Relaxed structures from a DFT study of Ni(iPr-dad)2 adsorbed on Al/Ni-terminated NiAl(110) precovered with 12.2 Al per nm²

They can include metastable forms and reference structures, such as a clean host or a free molecule. Learned potentials proposed many of the starting structures, and made any amorphous part.

A slab (Al76C16H32N4Ni57), relaxed in rev-vdW-DF2 with the first 56 atoms held:
185
Lattice="14.112 0 0 -4.704 11.6418 0 0 0 30" pbc="T T F"
Ni 0 0 6
Ni 7.056 0 6
Al 4.704 0.832 6
Al 11.76 0.832 6
Ni 2.352 1.663 6
Ni 9.408 1.663 6
Al 0 2.495 6
Al 7.056 2.495 6
Ni 4.704 3.326 6
Ni 11.76 3.326 6
Al 2.352 4.158 6
Al 9.408 4.158 6
Ni 0 4.989 6
Ni 7.056 4.989 6
Al -2.352 5.821 6
Al 4.704 5.821 6
Ni 2.352 6.652 6
Ni 9.408 6.652 6
Al 0 7.484 6
Al 7.056 7.484 6
Ni -2.352 8.316 6
Ni 4.704 8.316 6
Al 2.352 9.147 6
Al 9.408 9.147 6
Ni 0 9.979 6
Ni 7.056 9.979 6
Al -2.352 10.81 6
Al 4.704 10.81 6
Ni 3.528 0 8.037
Ni 10.584 0 8.037
Al 1.176 0.832 8.037
Al 8.232 0.832 8.037
Ni 5.88 1.663 8.037
Ni 12.936 1.663 8.037
Al 3.528 2.495 8.037
Al 10.584 2.495 8.037
Ni 1.176 3.326 8.037
Ni 8.232 3.326 8.037
Al -1.176 4.158 8.037
Al 5.88 4.158 8.037
Ni 3.528 4.989 8.037
Ni 10.584 4.989 8.037
Al 1.176 5.821 8.037
Al 8.232 5.821 8.037
Ni -1.176 6.652 8.037
Ni 5.88 6.652 8.037
Al 3.528 7.484 8.037
Al 10.584 7.484 8.037
Ni 1.176 8.316 8.037
Ni 8.232 8.316 8.037
Al -1.176 9.147 8.037
Al 5.88 9.147 8.037
Ni -3.528 9.979 8.037
Ni 3.528 9.979 8.037
Al 1.176 10.81 8.037
Al 8.232 10.81 8.037
Ni -0.002 0.004 10.041
Ni 9.417 1.696 9.996
Ni 11.769 3.322 10.016
Ni -0.008 4.99 10.02
Ni 2.346 6.623 10.002
Ni -2.351 8.315 10.04
Ni 4.699 8.339 10.032
Al 9.396 9.134 10.038
Ni 7.049 9.961 10.049
Al -2.337 10.828 10.039
Ni 2.357 11.615 10.027
Al 11.759 0.823 10.12
Al 4.719 0.852 10.081
Ni 2.368 1.682 10.059
Al 0.008 2.49 10.114
Al 7.043 2.493 10.084
Ni 4.707 3.349 10.1
Al 2.355 4.148 10.112
Al 9.41 4.174 10.107
Ni 7.054 4.965 10.099
Al 4.718 5.822 10.097
Al 11.751 5.826 10.114
Ni 9.39 6.639 10.057
Al -0.002 7.489 10.118
Al 7.035 7.458 10.085
Al 2.323 9.128 10.077
Ni 0.008 9.991 10.056
Al 4.737 10.83 10.08
Al 8.277 0.828 11.971
Al 10.588 2.488 12.011
Al -1.179 4.158 12.014
Al 1.169 5.829 12.013
Al 3.488 7.486 11.985
Ni -3.526 9.985 11.993
Ni 3.531 9.979 12.024
Al 8.229 10.803 12.046
Ni 3.534 0.005 12.077
Al 1.184 0.843 12.06
Ni 8.187 3.313 12.133
Al 10.574 7.48 12.056
Ni 8.225 8.309 12.06
Al 5.842 9.115 12.12
Al -1.179 9.153 12.052
Al 1.22 10.844 12.12
Ni 5.86 1.679 12.184
Al 3.551 2.528 12.163
Al 5.883 4.156 12.242
Ni 3.582 5.01 12.168
Al 8.206 5.792 12.161
Ni 5.892 6.635 12.231
Ni 12.952 1.635 12.266
Ni 1.212 3.306 12.274
Ni 10.546 5.019 12.285
Ni -1.2 6.678 12.274
Ni 1.141 8.388 12.305
Ni 5.911 11.569 12.35
Al 9.437 9.189 14.066
Al -2.392 10.771 14.086
Al 4.734 0.833 14.245
Al 7.346 1.947 14.177
Al 9.538 3.65 14.216
Al 2.198 4.664 14.226
Al 4.414 6.391 14.242
Al 2.852 8.816 14.187
Al 4.162 11.17 14.214
Al -0.337 3.078 14.324
Al -2.01 5.233 14.336
Al 0.472 6.904 14.342
Al 7.051 7.511 14.258
Al 13.848 0.354 14.448
Al 11.297 1.442 14.354
Al -2.092 7.962 14.454
Al 0.17 9.686 14.499
Al 6.872 10.296 14.491
Al 2.162 1.899 14.565
Al 9.609 6.427 14.555
H 7.023 3.821 16.275
H 4.572 4.337 16.414
H 3.131 6.406 17.044
C 4.94 5.142 17.061
H 3.013 8.925 17.07
H 9.396 9.957 17.16
H 4.657 9.548 17.317
C 6.975 3.917 17.384
C 4.146 6.256 17.424
H 7.197 8.857 17.393
H 5.364 2.439 17.522
H 8.809 5.074 17.48
H 9.608 8.224 17.526
H 9.043 3.306 17.556
H 7.002 1.762 17.654
N 6.129 5.085 17.665
C 3.726 9.275 17.835
C 6.369 2.619 17.932
C 8.398 4.136 17.882
C 9.249 9.183 17.929
H 7.324 11.205 18.116
N 4.708 7.048 18.331
C 7.769 9.091 18.307
H 3.301 10.18 18.297
H 1.95 7.358 18.801
H 9.871 9.449 18.799
Ni 6.419 6.494 18.892
C 3.968 8.193 18.886
C 7.248 10.414 18.878
H 6.292 2.656 19.029
H 8.431 4.197 18.98
N 7.534 7.958 19.219
H 6.194 10.328 19.178
C 2.661 7.744 19.547
H 4.623 8.605 19.672
H 7.833 10.729 19.755
H 2.184 8.595 20.055
H 4.681 4.756 20.238
H 2.849 6.955 20.288
C 8.139 7.934 20.404
H 6.963 3.852 20.617
N 7.05 5.917 20.574
H 8.803 8.732 20.746
C 6.609 4.687 21.248
C 7.868 6.785 21.166
C 5.078 4.642 21.256
H 4.725 3.686 21.67
H 4.679 5.461 21.876
H 8.287 6.625 22.16
C 7.175 4.478 22.651
H 8.274 4.454 22.654
H 6.818 3.514 23.04
H 6.837 5.264 23.344

A slab (Al76C16H32N4Ni57), relaxed in rev-vdW-DF2 with the first 56 atoms held:
185
Lattice="14.112 0 0 -4.704 11.6418 0 0 0 30" pbc="T T F"
Ni 0 0 6
Ni 7.056 0 6
Al 4.704 0.832 6
Al 11.76 0.832 6
Ni 2.352 1.663 6
Ni 9.408 1.663 6
Al 0 2.495 6
Al 7.056 2.495 6
Ni 4.704 3.326 6
Ni 11.76 3.326 6
Al 2.352 4.158 6
Al 9.408 4.158 6
Ni 0 4.989 6
Ni 7.056 4.989 6
Al -2.352 5.821 6
Al 4.704 5.821 6
Ni 2.352 6.652 6
Ni 9.408 6.652 6
Al 0 7.484 6
Al 7.056 7.484 6
Ni -2.352 8.316 6
Ni 4.704 8.316 6
Al 2.352 9.147 6
Al 9.408 9.147 6
Ni 0 9.979 6
Ni 7.056 9.979 6
Al -2.352 10.81 6
Al 4.704 10.81 6
Ni 3.528 0 8.037
Ni 10.584 0 8.037
Al 1.176 0.832 8.037
Al 8.232 0.832 8.037
Ni 5.88 1.663 8.037
Ni 12.936 1.663 8.037
Al 3.528 2.495 8.037
Al 10.584 2.495 8.037
Ni 1.176 3.326 8.037
Ni 8.232 3.326 8.037
Al -1.176 4.158 8.037
Al 5.88 4.158 8.037
Ni 3.528 4.989 8.037
Ni 10.584 4.989 8.037
Al 1.176 5.821 8.037
Al 8.232 5.821 8.037
Ni -1.176 6.652 8.037
Ni 5.88 6.652 8.037
Al 3.528 7.484 8.037
Al 10.584 7.484 8.037
Ni 1.176 8.316 8.037
Ni 8.232 8.316 8.037
Al -1.176 9.147 8.037
Al 5.88 9.147 8.037
Ni -3.528 9.979 8.037
Ni 3.528 9.979 8.037
Al 1.176 10.81 8.037
Al 8.232 10.81 8.037
Ni -0.004 0.008 10.036
Ni 9.405 1.69 10.014
Ni 11.77 3.327 10.018
Ni 0 5.001 10.015
Ni 2.343 6.616 9.994
Ni -2.346 8.311 10.04
Ni 4.692 8.342 10.03
Al 9.392 9.132 10.032
Ni 0.002 10.001 10.047
Al -2.353 10.816 10.019
Ni 2.356 11.622 10.048
Al 11.761 0.832 10.111
Al 4.735 0.863 10.097
Ni 2.378 1.672 10.056
Al 0.016 2.495 10.114
Al 7.039 2.494 10.12
Ni 4.709 3.352 10.101
Al 2.353 4.138 10.112
Al 9.404 4.168 10.105
Ni 7.048 4.964 10.105
Al 4.715 5.822 10.086
Al 11.756 5.827 10.107
Ni 9.392 6.634 10.055
Al 0.005 7.495 10.123
Al 7.038 7.466 10.079
Al 2.313 9.127 10.08
Ni 7.045 9.971 10.057
Al 4.728 10.829 10.075
Al 8.27 0.823 12.008
Al 10.595 2.498 12.009
Al -1.16 4.161 12.003
Al 1.179 5.826 12.021
Al 3.477 7.486 11.971
Ni -3.538 9.972 11.987
Ni 3.52 9.972 12.021
Al 8.237 10.815 12.048
Ni -1.213 11.62 12.006
Al 1.18 0.844 12.056
Ni 3.572 4.997 12.142
Al 10.581 7.478 12.052
Ni 8.233 8.326 12.066
Al 5.836 9.12 12.116
Al -1.174 9.151 12.05
Al 1.203 10.837 12.123
Al 3.567 2.514 12.159
Ni 8.2 3.326 12.186
Ni 10.553 5.019 12.244
Al 8.21 5.8 12.153
Ni 5.895 6.639 12.183
Ni 12.96 1.648 12.261
Ni 1.235 3.301 12.319
Al 5.88 4.16 12.251
Ni -1.184 6.68 12.259
Ni 5.921 11.582 12.274
Ni 5.906 1.681 12.352
Ni 1.142 8.39 12.386
Al 9.442 9.195 14.082
Al -2.41 10.767 14.06
Al 4.58 0.721 14.157
Al 9.638 3.709 14.239
Al 4.413 6.377 14.175
Al 7.033 7.497 14.218
Al 2.899 8.785 14.223
Al 4.267 11.098 14.163
Al 11.281 1.415 14.332
Al 7.48 2.023 14.254
Al -0.362 3.096 14.335
Al 2.235 4.676 14.253
Al -2.014 5.254 14.291
Al 0.451 6.856 14.368
Al 13.839 0.375 14.454
Al 9.595 6.446 14.532
Al -2.094 7.966 14.454
Al 0.178 9.638 14.521
Al 6.912 10.281 14.504
Al 2.117 1.912 14.572
H 5.306 3.363 15.89
H 6.297 0.995 16.244
H 5.654 5.622 16.425
H 8.818 0.231 16.498
C 6.871 1.905 16.489
C 6.181 3.159 16.523
H 9.897 5.287 17.189
N 7.895 1.838 17.401
N 6.652 4.047 17.373
H -1.738 5.067 17.378
H 7.746 6.542 17.377
C 8.56 0.55 17.544
C 5.947 5.336 17.461
H 2.026 10.98 17.54
H 11.552 3.517 17.681
H 10.527 1.417 17.823
H 4.01 4.413 17.869
H 11.138 7.265 17.853
C 6.852 6.427 18.008
H 6.317 7.389 18.015
C 11.702 4.535 18.069
H 3.478 10.129 18.096
C 2.952 11.096 18.121
C 10.368 5.278 18.188
C 9.87 0.68 18.308
C 4.668 5.189 18.288
H 4.114 6.14 18.294
H 5.689 11.354 18.33
Ni 8.078 3.352 18.465
C 10.574 6.729 18.632
H 9.614 7.243 18.78
N 9.446 4.518 19.049
H 7.174 6.188 19.033
H 12.198 4.468 19.051
H 2.684 11.319 19.165
H 9.694 1.012 19.343
H 4.915 4.92 19.326
H 11.156 6.795 19.564
H 6.384 1.646 20.054
N 7.919 2.999 20.294
C 9.617 4.54 20.367
C 6.901 2.123 20.901
H 10.38 5.151 20.855
H 5.426 3.716 21.072
C 8.741 3.698 21.073
H 8.306 0.477 21.197
C 5.871 2.93 21.697
C 7.541 1.028 21.761
H 6.773 0.313 22.093
H 5.065 2.271 22.051
H 8.724 3.627 22.163
H 6.333 3.406 22.575
H 8.015 1.453 22.658

A slab (Al76C16H32N4Ni57), relaxed in rev-vdW-DF2 with the first 56 atoms held:
185
Lattice="14.112 0 0 -4.704 11.6418 0 0 0 30" pbc="T T F"
Ni 0 0 6
Ni 7.056 0 6
Al 4.704 0.832 6
Al 11.76 0.832 6
Ni 2.352 1.663 6
Ni 9.408 1.663 6
Al 0 2.495 6
Al 7.056 2.495 6
Ni 4.704 3.326 6
Ni 11.76 3.326 6
Al 2.352 4.158 6
Al 9.408 4.158 6
Ni 0 4.989 6
Ni 7.056 4.989 6
Al -2.352 5.821 6
Al 4.704 5.821 6
Ni 2.352 6.652 6
Ni 9.408 6.652 6
Al 0 7.484 6
Al 7.056 7.484 6
Ni -2.352 8.316 6
Ni 4.704 8.316 6
Al 2.352 9.147 6
Al 9.408 9.147 6
Ni 0 9.979 6
Ni 7.056 9.979 6
Al -2.352 10.81 6
Al 4.704 10.81 6
Ni 3.528 0 8.037
Ni 10.584 0 8.037
Al 1.176 0.832 8.037
Al 8.232 0.832 8.037
Ni 5.88 1.663 8.037
Ni 12.936 1.663 8.037
Al 3.528 2.495 8.037
Al 10.584 2.495 8.037
Ni 1.176 3.326 8.037
Ni 8.232 3.326 8.037
Al -1.176 4.158 8.037
Al 5.88 4.158 8.037
Ni 3.528 4.989 8.037
Ni 10.584 4.989 8.037
Al 1.176 5.821 8.037
Al 8.232 5.821 8.037
Ni -1.176 6.652 8.037
Ni 5.88 6.652 8.037
Al 3.528 7.484 8.037
Al 10.584 7.484 8.037
Ni 1.176 8.316 8.037
Ni 8.232 8.316 8.037
Al -1.176 9.147 8.037
Al 5.88 9.147 8.037
Ni -3.528 9.979 8.037
Ni 3.528 9.979 8.037
Al 1.176 10.81 8.037
Al 8.232 10.81 8.037
Ni -0.003 0.007 10.044
Ni 9.418 1.698 9.996
Ni 11.766 3.32 10.016
Ni -0.007 4.992 10.019
Ni 2.345 6.623 10.003
Ni -2.353 8.312 10.037
Ni 4.7 8.34 10.034
Al 9.399 9.137 10.033
Ni 7.052 9.959 10.049
Al -2.339 10.826 10.037
Ni 2.36 11.616 10.027
Al 11.758 0.823 10.12
Al 4.722 0.852 10.084
Ni 2.371 1.681 10.06
Al 0.01 2.491 10.111
Al 7.044 2.492 10.088
Ni 4.709 3.349 10.101
Al 2.356 4.147 10.109
Al 9.408 4.175 10.108
Ni 7.054 4.963 10.096
Al 4.72 5.823 10.104
Al 11.747 5.824 10.114
Ni 9.384 6.64 10.06
Al -0.004 7.486 10.114
Al 7.03 7.456 10.093
Al 2.323 9.128 10.073
Ni 0.007 9.989 10.056
Al 4.74 10.831 10.077
Al 8.281 0.827 11.97
Al 10.585 2.492 12.019
Al -1.18 4.156 12.003
Al 1.17 5.823 12.019
Al 3.483 7.491 11.982
Ni 8.24 8.322 12.045
Al -1.187 9.149 12.048
Ni -3.528 9.984 11.996
Ni 3.531 9.983 12.016
Al 1.185 0.844 12.061
Ni 8.189 3.313 12.14
Al 10.576 7.475 12.059
Al 5.844 9.121 12.119
Al 1.219 10.839 12.116
Al 8.231 10.805 12.051
Ni -1.175 11.638 12.071
Ni 5.87 1.679 12.201
Al 3.558 2.522 12.163
Al 5.882 4.155 12.241
Ni 3.573 5.003 12.163
Al 8.196 5.795 12.161
Ni 12.951 1.636 12.258
Ni 1.226 3.307 12.272
Ni 10.529 5.014 12.294
Ni 5.865 6.633 12.284
Ni -1.196 6.674 12.266
Ni 1.126 8.38 12.284
Ni 5.918 11.573 12.357
Al 9.447 9.185 14.075
Al -2.391 10.767 14.084
Al 4.731 0.808 14.232
Al 7.366 1.924 14.187
Al 9.528 3.647 14.246
Al 2.196 4.644 14.244
Al 7.093 7.539 14.211
Al 2.81 8.837 14.159
Al 4.181 11.157 14.208
Al -0.329 3.076 14.3
Al -2.008 5.226 14.312
Al 4.327 6.396 14.252
Al 11.314 1.454 14.357
Al 0.491 6.898 14.356
Al 13.855 0.354 14.457
Al -2.082 7.946 14.454
Al 0.149 9.672 14.496
Al 6.881 10.308 14.507
Al 2.17 1.887 14.567
Al 9.618 6.415 14.569
H 5.499 3.611 16.061
H 5.841 5.738 16.606
H 5.16 8.235 16.589
H 2.887 9.393 16.744
C 5.578 3.368 17.133
C 4.922 6.096 17.077
C 4.573 7.47 17.108
H 5.636 2.273 17.213
H -1.273 4.19 17.222
H 1.204 4.387 17.247
H 3.467 3.392 17.481
H 6.521 3.786 17.521
H -0.766 5.84 17.667
H 0.253 2.198 17.802
N 4.143 5.316 17.831
N 3.507 7.761 17.847
C 3.021 9.151 17.823
C 4.37 3.867 17.919
H 5 10.088 17.852
C -0.768 4.79 17.994
H 0.949 8.549 18.036
C 0.662 4.284 18.203
H 3.655 11.184 18.222
H 1.251 10.288 18.306
C 4.033 10.161 18.372
C 1.65 9.275 18.474
C 0.682 2.808 18.612
H 1.708 2.459 18.801
Ni 2.831 6.269 18.792
H -1.353 4.713 18.924
N 1.368 5.157 19.157
C 4.47 3.45 19.389
H 4.21 10.011 19.447
H 4.521 2.353 19.47
H 0.084 2.631 19.519
H 1.691 9.093 19.558
H 5.38 3.875 19.839
H 3.603 3.808 19.96
H 5.239 6.981 20.114
C 0.963 5.189 20.425
N 2.631 6.758 20.597
H 0.141 4.573 20.799
H 3.495 8.624 20.761
C 1.672 6.091 21.235
C 4.979 7.136 21.171
C 3.546 7.665 21.303
H 5.692 7.85 21.609
H 5.077 6.173 21.696
H 1.463 6.224 22.297
C 3.189 7.935 22.763
H 2.167 8.328 22.87
H 3.882 8.685 23.167
H 3.284 7.028 23.38

A slab (Al76C16H32N4Ni57), relaxed in rev-vdW-DF2 with the first 56 atoms held:
185
Lattice="14.112 0 0 -4.704 11.6418 0 0 0 30" pbc="T T F"
Ni 0 0 6
Ni 7.056 0 6
Al 4.704 0.832 6
Al 11.76 0.832 6
Ni 2.352 1.663 6
Ni 9.408 1.663 6
Al 0 2.495 6
Al 7.056 2.495 6
Ni 4.704 3.326 6
Ni 11.76 3.326 6
Al 2.352 4.158 6
Al 9.408 4.158 6
Ni 0 4.989 6
Ni 7.056 4.989 6
Al -2.352 5.821 6
Al 4.704 5.821 6
Ni 2.352 6.652 6
Ni 9.408 6.652 6
Al 0 7.484 6
Al 7.056 7.484 6
Ni -2.352 8.316 6
Ni 4.704 8.316 6
Al 2.352 9.147 6
Al 9.408 9.147 6
Ni 0 9.979 6
Ni 7.056 9.979 6
Al -2.352 10.81 6
Al 4.704 10.81 6
Ni 3.528 0 8.037
Ni 10.584 0 8.037
Al 1.176 0.832 8.037
Al 8.232 0.832 8.037
Ni 5.88 1.663 8.037
Ni 12.936 1.663 8.037
Al 3.528 2.495 8.037
Al 10.584 2.495 8.037
Ni 1.176 3.326 8.037
Ni 8.232 3.326 8.037
Al -1.176 4.158 8.037
Al 5.88 4.158 8.037
Ni 3.528 4.989 8.037
Ni 10.584 4.989 8.037
Al 1.176 5.821 8.037
Al 8.232 5.821 8.037
Ni -1.176 6.652 8.037
Ni 5.88 6.652 8.037
Al 3.528 7.484 8.037
Al 10.584 7.484 8.037
Ni 1.176 8.316 8.037
Ni 8.232 8.316 8.037
Al -1.176 9.147 8.037
Al 5.88 9.147 8.037
Ni -3.528 9.979 8.037
Ni 3.528 9.979 8.037
Al 1.176 10.81 8.037
Al 8.232 10.81 8.037
Ni 14.106 0.006 10.048
Ni 9.412 1.678 10
Ni 11.767 3.331 10.024
Ni 0.006 4.994 10.017
Ni 2.344 6.622 10.003
Ni -2.348 8.314 10.047
Ni 4.698 8.339 10.034
Al 9.404 9.132 10.035
Al -2.345 10.822 10.048
Ni 2.356 11.613 10.031
Al 11.759 0.824 10.115
Al 4.72 0.852 10.086
Ni 2.369 1.674 10.06
Al 0.011 2.49 10.112
Al 7.041 2.491 10.085
Ni 4.706 3.347 10.097
Al 2.355 4.143 10.108
Al 9.397 4.159 10.083
Ni 7.055 4.972 10.108
Al -2.344 5.835 10.092
Al 4.717 5.822 10.085
Ni 9.397 6.626 10.072
Al 0.001 7.492 10.125
Al 7.041 7.458 10.072
Al 2.322 9.126 10.087
Ni 0.007 9.994 10.053
Ni 7.053 9.958 10.055
Al 4.734 10.824 10.084
Al 8.267 0.828 11.986
Al 10.581 2.482 12.011
Al -1.16 4.158 12.006
Al 1.175 5.828 12.02
Al 3.488 7.488 11.988
Ni 8.229 8.309 12.035
Ni -3.538 9.956 12.02
Ni 3.527 9.981 12.039
Ni 3.529 0.006 12.076
Al 1.183 0.834 12.062
Ni 8.183 3.323 12.13
Ni 3.58 5.007 12.139
Ni 10.586 4.973 12.127
Al 10.567 7.451 12.079
Al 5.84 9.119 12.126
Al -1.176 9.156 12.052
Al 1.214 10.841 12.124
Al 8.226 10.8 12.055
Ni 12.954 1.63 12.249
Ni 5.87 1.685 12.2
Al 3.559 2.526 12.161
Al 5.884 4.163 12.234
Al 8.242 5.792 12.214
Ni 5.913 6.637 12.175
Ni 1.224 3.303 12.284
Ni -1.21 6.68 12.285
Ni 1.138 8.385 12.348
Ni 5.904 11.577 12.328
Al 9.41 9.162 14.08
Al -2.391 10.768 14.092
Al 4.736 0.825 14.247
Al 7.371 1.976 14.203
Al 9.525 3.766 14.177
Al 2.243 4.669 14.234
Al 4.441 6.363 14.195
Al 7.039 7.51 14.21
Al 2.885 8.796 14.226
Al 4.168 11.171 14.229
Al 11.29 1.458 14.343
Al -0.351 3.085 14.307
Al -2.104 5.234 14.29
Al 0.446 6.864 14.357
Al -2.096 7.961 14.447
Al 13.842 0.35 14.45
Al 0.177 9.665 14.505
Al 6.859 10.309 14.502
Al 2.151 1.894 14.551
Al 9.587 6.471 14.938
H 7.638 5.24 16.918
H 8.624 7.639 17.037
H -3.027 8.474 16.976
H 10.36 2.33 17.236
H 0.894 4.132 17.163
H 12.536 3.741 17.259
C 9.198 6.754 17.337
H 7.971 3.092 17.399
C 8.581 5.474 17.427
H -0.123 1.812 17.481
H 0.027 5.566 17.759
C 0.287 4.525 17.993
C -3.118 8.183 18.048
H 9.333 1.175 18.122
N 10.344 6.862 18.059
H -1.103 7.386 18.058
C 9.768 2.186 18.153
C -0.97 3.669 18.179
N 9.224 4.586 18.161
C 8.663 3.229 18.255
H 9.146 9.344 18.302
C -0.6 2.198 18.396
H 12.625 1.583 18.604
C -1.714 8.101 18.628
H -1.225 9.086 18.582
H -3.468 10.249 18.604
C 10.156 9.271 18.731
H 0.901 4.515 18.907
H 10.44 2.26 19.021
Ni 10.769 5.32 19.04
H 0.12 2.073 19.219
N 12.308 4.238 19.254
H 7.447 2.056 19.615
C 7.873 3.069 19.555
H 7.048 3.794 19.611
H -1.741 7.765 19.676
H 10.059 9.072 19.809
H 8.789 7.137 20.331
H 8.535 3.22 20.422
C -1.461 4.025 20.52
H -0.609 3.406 20.81
H 8.104 5.573 20.819
N 10.843 5.395 20.919
C 8.623 6.467 21.186
C 11.819 4.664 21.453
H -3.214 8.043 21.597
C 9.946 6.104 21.849
H 7.972 6.978 21.909
C 10.65 7.345 22.41
H 11.939 4.567 22.536
H 9.736 5.416 22.692
H -2.528 7.075 22.923
H 9.997 7.864 23.126
